Relaxed structures from a DFT study of interstitial Ni at the P core of the 30° Shockley partial in GaP (F-43m)

They can include metastable forms and reference structures, such as a clean host or a free molecule. Learned potentials proposed many of the starting structures, and made any amorphous part.

The defect in the dipole's cell (Ga288NiP288, charge -1, net moment 1 μB), relaxed in r2SCAN:
577
Lattice="20.6184 -18.908 0.9328 19.5518 18.908 -0.8187 0 0 15.4207" pbc="T T T"
P 12.016 9.048 -0.35
Ga 27.623 9.846 -0.269
P 16.529 5.893 -0.18
Ga 25.441 6.679 -0.195
P 18.74 9.035 -0.157
P 25.413 9.036 -0.196
Ga 14.26 9.826 -0.227
P 14.286 12.192 -0.2
Ga 23.286 3.533 -0.095
P 23.223 5.891 -0.146
Ga 18.761 6.674 -0.146
Ga 20.969 9.82 -0.149
P 20.976 12.181 -0.113
Ga 16.529 12.972 -0.126
Ga 23.2 12.971 -0.137
P 23.237 15.332 -0.064
P 16.592 15.332 -0.041
Ga 18.835 16.134 -0.014
P 12.336 -0.409 0.085
Ga 14.541 0.375 0.06
Ga 25.827 -2.745 0.225
Ga 12.461 -2.784 0.255
P 30.426 -3.447 0.385
Ga 10.295 -5.984 0.483
Ga 30.408 -5.834 0.476
P 10.276 -3.642 0.478
P 8.063 -6.72 0.586
Ga 5.903 -2.766 0.699
Ga 32.694 -2.701 0.825
Ni 10.042 -1.324 0.86
P 6.016 -0.402 0.852
Ga 3.841 0.407 0.932
P 39.637 -0.406 1.062
Ga 37.437 0.397 1.119
P 32.867 -0.355 1.229
P 4.067 2.769 1.157
Ga 6.331 3.548 1.224
P 6.385 5.914 1.314
Ga 33.164 3.603 1.441
P 33.201 5.951 1.476
Ga 8.641 6.663 1.488
P 10.962 2.723 1.61
P 30.952 2.887 1.608
Ga 28.759 6.734 1.611
P 28.743 9.078 1.634
Ga 10.894 9.862 1.553
Ga 13.202 3.525 1.724
P 13.159 5.892 1.653
P 26.56 5.904 1.723
Ga 15.396 6.677 1.733
P 15.385 9.04 1.713
Ga 24.296 9.81 1.741
P 17.72 2.746 1.83
P 24.405 2.748 1.836
Ga 19.943 3.529 1.843
Ga 26.614 3.542 1.775
P 19.882 5.888 1.789
Ga 22.105 6.67 1.782
P 22.076 9.027 1.775
Ga 17.621 9.822 1.767
P 17.637 12.184 1.804
P 24.287 12.163 1.778
Ga 19.869 12.972 1.823
P 28.887 -0.39 1.879
Ga 24.535 0.39 1.932
P 19.921 15.334 1.905
Ga 22.15 16.138 1.888
P 15.652 -0.403 2.008
P 22.324 -0.402 1.965
Ga 17.857 0.39 1.969
P 18.01 -16.142 2.121
Ga 20.235 -15.345 2.09
P 20.233 -3.543 2.098
Ga 15.766 -2.759 2.12
Ga 22.456 -2.759 2.103
Ga 11.223 0.427 2.056
P 20.297 -12.983 2.163
Ga 15.864 -12.181 2.22
Ga 22.529 -12.196 2.173
P 15.868 -9.825 2.241
P 22.551 -9.833 2.199
Ga 24.786 -9.051 2.242
Ga 18.089 -9.042 2.199
P 18.067 -6.685 2.18
P 24.778 -6.688 2.215
Ga 20.29 -5.901 2.166
P 13.559 -3.552 2.196
P 26.973 -3.534 2.194
Ga 29.205 -2.708 2.236
Ga 30.94 0.629 2.24
Ga 13.61 -5.909 2.253
Ga 27.015 -5.896 2.284
P 29.28 -9.861 2.384
Ga 11.419 -9.07 2.364
P 11.407 -6.722 2.397
P 31.533 -6.665 2.439
Ga 6.948 -5.966 2.536
Ga 9.106 -2.876 2.526
Ga 33.785 -5.91 2.65
P 6.922 -3.625 2.608
P 33.838 -3.548 2.734
Ga 36.104 -2.777 2.827
Ga 7.159 0.389 2.791
P 9.238 -0.558 2.852
P 2.74 -0.4 2.854
Ga 0.542 0.402 2.909
P 36.336 -0.418 3.029
Ga 34.144 0.362 3.126
P 7.454 2.735 3.157
P 34.248 2.752 3.325
Ga 32.098 6.721 3.422
Ga 9.744 3.442 3.468
Ga 29.886 3.697 3.547
P 9.764 5.839 3.451
P 29.858 6.02 3.539
P 12.012 9.043 3.507
Ga 12.004 6.661 3.553
Ga 14.255 9.827 3.629
Ga 27.632 9.829 3.584
P 14.357 2.733 3.69
P 27.727 2.758 3.695
Ga 16.585 3.53 3.739
P 16.528 5.891 3.675
P 23.228 5.89 3.707
Ga 18.759 6.672 3.709
Ga 25.445 6.68 3.657
P 18.738 9.033 3.697
P 25.415 9.035 3.657
Ga 20.966 9.818 3.706
P 14.277 12.195 3.658
P 20.973 12.179 3.742
Ga 16.52 12.972 3.733
Ga 23.196 12.968 3.721
Ga 27.802 0.375 3.823
P 21.074 2.744 3.779
Ga 23.287 3.531 3.758
P 16.574 15.333 3.824
P 23.228 15.33 3.8
Ga 18.814 16.133 3.845
P 19.004 -0.401 3.895
P 25.606 -0.403 3.898
Ga 14.539 0.378 3.937
Ga 21.209 0.387 3.881
P 21.331 -16.137 4.012
Ga 23.572 -15.342 4.022
P 16.9 -3.549 4.043
Ga 19.111 -2.758 4.015
P 12.338 -0.408 4.011
Ga 16.903 -15.349 4.065
P 16.962 -12.984 4.131
P 23.641 -12.979 4.103
Ga 19.185 -12.195 4.098
P 19.2 -9.833 4.124
Ga 21.428 -9.048 4.122
P 21.412 -6.688 4.102
Ga 16.953 -5.905 4.109
Ga 23.643 -5.906 4.127
P 23.588 -3.548 4.053
Ga 12.444 -2.766 4.125
Ga 25.817 -2.754 4.087
Ga 25.884 -12.197 4.166
P 25.915 -9.828 4.184
Ga 14.758 -9.049 4.179
P 14.739 -6.695 4.165
P 28.171 -6.664 4.237
P 30.44 -3.443 4.236
P 12.547 -9.845 4.263
Ga 28.16 -9.044 4.286
Ga 30.412 -5.831 4.329
P 8.07 -6.732 4.44
Ga 10.295 -5.968 4.354
P 10.271 -3.627 4.388
Ga 5.894 -2.775 4.572
Ga 32.73 -2.732 4.668
P 6.042 -0.407 4.715
Ga 31.007 0.625 4.721
Ga 3.854 0.406 4.8
P 39.581 -0.405 4.931
Ga 37.38 0.398 5
P 4.065 2.77 5.014
P 33.057 -0.412 5.073
Ga 6.327 3.547 5.073
P 6.383 5.912 5.171
Ga 33.186 3.606 5.275
P 33.21 5.952 5.33
Ga 8.638 6.666 5.34
P 30.988 2.87 5.425
Ga 10.892 9.863 5.407
P 10.933 2.663 5.473
P 13.146 5.869 5.507
Ga 28.755 6.733 5.493
P 28.745 9.073 5.501
Ga 13.184 3.494 5.578
Ga 26.606 3.543 5.611
P 19.887 5.89 5.642
P 26.555 5.903 5.579
Ga 15.387 6.664 5.586
Ga 22.11 6.671 5.635
P 15.379 9.03 5.566
P 22.078 9.028 5.629
Ga 17.616 9.814 5.622
Ga 24.299 9.809 5.595
P 24.29 12.163 5.632
P 29.063 -0.34 5.726
P 17.734 2.748 5.683
P 24.399 2.747 5.692
Ga 19.953 3.532 5.697
P 17.634 12.176 5.656
Ga 19.864 12.967 5.677
Ga 22.131 16.135 5.741
P 15.717 -0.409 5.837
P 22.305 -0.405 5.834
Ga 17.904 0.392 5.813
Ga 24.505 0.388 5.811
P 19.909 15.328 5.756
Ga 20.221 -15.342 5.948
P 17.995 -16.141 5.981
P 20.291 -12.98 6.02
Ga 22.523 -12.19 6.03
P 18.069 -6.686 6.04
Ga 20.29 -5.903 6.024
P 13.588 -3.574 6.028
P 20.233 -3.545 5.958
P 26.994 -3.516 6.046
Ga 15.79 -2.767 5.967
Ga 22.453 -2.761 5.961
Ga 11.169 0.336 5.953
Ga 15.87 -12.18 6.074
P 15.871 -9.825 6.099
P 22.549 -9.827 6.055
Ga 18.091 -9.044 6.057
Ga 24.787 -9.043 6.1
P 24.784 -6.678 6.071
Ga 13.626 -5.93 6.101
Ga 27.023 -5.882 6.138
Ga 29.233 -2.676 6.084
P 29.277 -9.86 6.239
Ga 11.432 -9.109 6.209
P 11.434 -6.777 6.222
P 31.529 -6.664 6.296
Ga 6.954 -5.969 6.384
Ga 9.17 -2.907 6.366
Ga 33.78 -5.908 6.515
P 6.95 -3.624 6.463
P 33.824 -3.544 6.613
Ga 36.085 -2.765 6.694
P 2.71 -0.401 6.692
Ga 0.525 0.407 6.747
Ga 7.063 0.398 6.695
P 36.265 -0.401 6.924
P 9.151 -0.607 7.023
Ga 34.056 0.422 7.048
P 7.453 2.733 7.012
P 34.233 2.786 7.194
Ga 9.754 3.454 7.322
P 9.762 5.844 7.302
Ga 32.096 6.708 7.283
Ga 29.892 3.59 7.383
P 29.875 5.946 7.388
Ga 12.005 6.663 7.405
P 12.012 9.044 7.359
Ga 27.624 9.831 7.439
P 14.373 2.738 7.538
P 27.708 2.773 7.542
P 16.533 5.895 7.528
Ga 25.442 6.674 7.515
P 25.413 9.03 7.513
Ga 14.257 9.822 7.483
P 14.282 12.189 7.511
Ga 27.878 0.42 7.618
P 21.074 2.744 7.638
Ga 16.597 3.536 7.588
Ga 23.289 3.532 7.616
P 23.224 5.89 7.564
Ga 18.763 6.674 7.563
P 18.739 9.034 7.553
Ga 20.967 9.817 7.561
P 20.969 12.176 7.597
Ga 16.524 12.969 7.586
Ga 23.191 12.962 7.572
P 23.211 15.321 7.646
P 25.664 -0.392 7.727
Ga 14.626 0.39 7.742
P 16.583 15.33 7.671
Ga 18.821 16.133 7.701
P 12.469 -0.447 7.786
P 18.993 -0.4 7.768
Ga 21.197 0.386 7.751
P 21.327 -16.135 7.864
Ga 16.901 -15.343 7.929
Ga 23.567 -15.336 7.875
P 16.899 -3.549 7.905
P 23.596 -3.541 7.908
Ga 19.111 -2.758 7.875
Ga 25.826 -2.745 7.936
P 16.96 -12.98 7.991
P 23.637 -12.975 7.957
Ga 19.183 -12.193 7.957
Ga 25.883 -12.201 8.023
P 19.202 -9.831 7.982
P 25.913 -9.831 8.04
Ga 14.754 -9.055 8.038
Ga 21.429 -9.046 7.98
P 14.736 -6.699 8.027
P 21.416 -6.685 7.959
Ga 16.951 -5.907 7.969
Ga 23.647 -5.901 7.983
Ga 12.497 -2.81 7.966
P 12.541 -9.852 8.131
Ga 28.157 -9.044 8.14
P 28.167 -6.665 8.093
P 30.425 -3.446 8.096
Ga 10.323 -6.067 8.166
Ga 30.407 -5.833 8.186
P 10.352 -3.754 8.163
P 8.072 -6.738 8.288
Ga 5.868 -2.788 8.408
Ga 32.693 -2.7 8.536
P 5.903 -0.412 8.557
Ga 3.754 0.423 8.653
P 39.614 -0.407 8.786
Ga 37.42 0.398 8.837
P 32.869 -0.354 8.941
P 4.055 2.775 8.869
Ga 6.332 3.537 8.934
P 6.383 5.904 9.028
Ga 33.165 3.601 9.157
P 33.202 5.949 9.197
Ga 8.637 6.666 9.195
P 9.214 -0.607 9.306
P 10.986 2.699 9.307
P 30.952 2.887 9.321
Ga 28.759 6.729 9.322
P 28.746 9.073 9.345
Ga 10.893 9.861 9.261
Ga 13.214 3.528 9.425
P 13.162 5.893 9.357
P 26.56 5.902 9.434
Ga 15.4 6.677 9.441
P 15.385 9.041 9.423
Ga 24.303 9.816 9.449
P 17.729 2.749 9.54
P 24.406 2.748 9.548
Ga 26.615 3.541 9.486
P 19.886 5.891 9.498
Ga 22.109 6.674 9.492
P 22.081 9.032 9.484
Ga 17.621 9.821 9.478
P 17.636 12.183 9.514
P 24.298 12.172 9.481
Ga 19.867 12.971 9.535
P 28.887 -0.389 9.591
Ga 11.315 0.369 9.635
Ga 24.537 0.39 9.647
Ga 19.95 3.532 9.553
P 19.914 15.332 9.616
Ga 22.142 16.133 9.6
P 15.678 -0.402 9.712
P 22.327 -0.402 9.684
Ga 17.877 0.393 9.683
P 18.003 -16.141 9.835
Ga 20.226 -15.341 9.805
P 20.237 -3.543 9.814
Ga 15.788 -2.761 9.828
Ga 22.459 -2.758 9.816
P 20.292 -12.98 9.877
Ga 15.864 -12.182 9.934
Ga 22.524 -12.193 9.889
P 22.548 -9.83 9.912
Ga 18.09 -9.044 9.914
P 18.07 -6.686 9.898
P 24.777 -6.685 9.927
Ga 20.292 -5.901 9.88
P 13.588 -3.57 9.904
P 26.972 -3.533 9.905
Ga 29.204 -2.708 9.947
P 15.87 -9.827 9.958
Ga 24.784 -9.048 9.956
Ga 13.621 -5.927 9.963
Ga 27.013 -5.894 9.995
Ga 9.199 -2.894 10.006
Ga 30.94 0.629 9.952
P 29.277 -9.86 10.092
Ga 11.427 -9.092 10.079
P 11.421 -6.751 10.101
P 31.532 -6.665 10.149
Ga 6.963 -5.954 10.23
P 6.978 -3.604 10.283
Ga 33.784 -5.91 10.361
P 33.836 -3.548 10.446
Ga 7.216 0.379 10.362
Ga 36.101 -2.778 10.541
P 2.714 -0.406 10.578
Ga 0.523 0.405 10.632
P 36.332 -0.419 10.749
Ga 34.141 0.361 10.843
P 7.505 2.708 10.847
P 34.247 2.751 11.041
P 9.773 5.849 11.15
Ga 32.096 6.729 11.143
Ga 9.786 3.46 11.162
P 12.016 9.048 11.215
Ga 29.886 3.7 11.26
P 29.858 6.023 11.253
Ga 12.014 6.668 11.26
Ga 14.258 9.83 11.339
Ga 27.633 9.838 11.291
P 14.36 2.748 11.395
P 27.727 2.76 11.407
Ga 16.591 3.534 11.447
P 16.531 5.895 11.384
P 23.229 5.892 11.418
Ga 18.763 6.675 11.419
Ga 25.446 6.684 11.367
P 18.743 9.036 11.407
P 25.417 9.041 11.367
Ga 20.971 9.822 11.416
P 14.279 12.198 11.368
P 20.982 12.183 11.45
Ga 16.523 12.973 11.445
Ga 23.208 12.974 11.425
Ga 27.803 0.376 11.535
P 21.073 2.746 11.492
Ga 23.287 3.533 11.469
P 16.577 15.334 11.536
P 23.255 15.336 11.494
P 12.307 -0.418 11.633
P 18.996 -0.399 11.619
P 25.608 -0.403 11.612
Ga 14.516 0.394 11.601
Ga 21.204 0.389 11.599
Ga 18.818 16.132 11.56
P 21.329 -16.136 11.723
Ga 23.571 -15.34 11.737
Ga 19.112 -2.756 11.73
Ga 16.901 -15.348 11.78
P 16.962 -12.983 11.846
P 23.64 -12.978 11.816
Ga 19.183 -12.194 11.813
P 19.2 -9.832 11.839
Ga 21.427 -9.047 11.837
P 21.412 -6.687 11.816
Ga 16.951 -5.903 11.824
Ga 23.643 -5.905 11.84
P 16.9 -3.545 11.762
P 23.589 -3.547 11.767
Ga 12.453 -2.774 11.809
Ga 25.817 -2.753 11.8
Ga 25.885 -12.201 11.879
P 25.915 -9.831 11.894
Ga 14.757 -9.046 11.896
P 14.736 -6.693 11.886
P 28.171 -6.665 11.948
P 30.439 -3.444 11.947
P 12.543 -9.836 11.991
Ga 28.159 -9.045 11.996
Ga 10.281 -5.93 12.009
Ga 30.412 -5.832 12.04
P 10.257 -3.567 11.983
P 8.068 -6.719 12.141
Ga 5.931 -2.774 12.255
Ga 32.728 -2.733 12.38
P 6.152 -0.409 12.356
Ga 31.007 0.626 12.434
Ga 3.926 0.397 12.463
P 39.584 -0.406 12.655
Ga 37.383 0.398 12.719
P 4.088 2.762 12.713
P 33.054 -0.413 12.788
Ga 6.355 3.524 12.776
P 6.395 5.897 12.871
Ga 33.184 3.609 12.989
P 33.209 5.956 13.046
Ga 8.646 6.663 13.048
P 30.987 2.871 13.137
Ga 10.894 9.863 13.117
P 10.963 2.72 13.164
P 13.159 5.892 13.217
Ga 28.755 6.745 13.204
P 28.741 9.089 13.212
Ga 13.202 3.526 13.288
Ga 26.606 3.548 13.322
P 26.556 5.91 13.29
Ga 15.398 6.677 13.297
Ga 22.109 6.672 13.346
P 15.387 9.041 13.276
P 22.08 9.03 13.339
Ga 17.624 9.821 13.332
Ga 24.301 9.814 13.306
P 24.294 12.168 13.341
P 29.063 -0.34 13.437
P 17.724 2.749 13.396
P 24.399 2.75 13.403
Ga 19.947 3.53 13.409
P 19.885 5.89 13.353
P 17.643 12.182 13.366
Ga 19.875 12.973 13.386
Ga 22.164 16.139 13.444
P 15.646 -0.398 13.545
P 22.303 -0.404 13.548
Ga 11.183 0.392 13.532
Ga 17.856 0.391 13.522
Ga 24.504 0.39 13.523
P 19.932 15.334 13.463
P 17.997 -16.141 13.693
Ga 20.225 -15.343 13.662
P 20.293 -12.981 13.732
Ga 22.525 -12.191 13.744
Ga 20.288 -5.901 13.736
P 13.564 -3.553 13.737
P 20.23 -3.543 13.672
Ga 15.769 -2.754 13.674
Ga 22.452 -2.76 13.674
Ga 15.869 -12.177 13.788
P 15.87 -9.822 13.814
P 22.551 -9.828 13.766
Ga 18.089 -9.041 13.77
Ga 24.788 -9.044 13.81
P 18.066 -6.684 13.754
P 24.786 -6.679 13.781
Ga 13.608 -5.909 13.811
Ga 27.025 -5.883 13.849
P 26.995 -3.517 13.757
Ga 29.233 -2.676 13.795
P 29.281 -9.862 13.947
Ga 11.414 -9.053 13.92
P 11.394 -6.7 13.929
P 31.53 -6.664 14.006
Ga 9.156 -2.853 13.961
Ga 6.956 -5.957 14.093
Ga 33.781 -5.908 14.225
P 6.959 -3.615 14.164
P 33.826 -3.544 14.324
P 9.243 -0.576 14.347
Ga 36.088 -2.766 14.406
P 2.781 -0.399 14.381
Ga 0.576 0.402 14.449
Ga 7.167 0.401 14.385
P 36.265 -0.402 14.638
P 7.469 2.741 14.728
Ga 34.056 0.421 14.76
P 34.236 2.785 14.904
Ga 9.759 3.457 15.027
P 9.769 5.848 15.013
Ga 32.09 6.727 14.989
Ga 29.892 3.595 15.093
P 29.873 5.953 15.097
Ga 12.01 6.668 15.118
Ga 27.878 0.422 15.328
P 14.355 2.736 15.254
P 21.07 2.744 15.349
P 27.708 2.775 15.251
Ga 16.582 3.532 15.303
P 25.665 -0.391 15.436
P 18.97 -0.399 15.47
Ga 21.181 0.386 15.457
P 21.343 -16.138 15.57
Ga 16.903 -15.344 15.639
Ga 23.585 -15.347 15.581
P 16.881 -3.541 15.613
P 23.597 -3.541 15.617
Ga 19.097 -2.756 15.584
P 16.962 -12.981 15.701
P 23.646 -12.983 15.663
Ga 19.185 -12.194 15.668
Ga 25.891 -12.207 15.725
P 19.203 -9.832 15.692
P 25.917 -9.836 15.745
Ga 14.748 -9.043 15.748
Ga 21.43 -9.046 15.69
P 14.722 -6.685 15.736
P 21.417 -6.685 15.669
Ga 16.94 -5.899 15.677
Ga 23.647 -5.901 15.692
P 12.529 -9.826 15.833
P 28.169 -6.668 15.804
Ga 28.16 -9.048 15.85
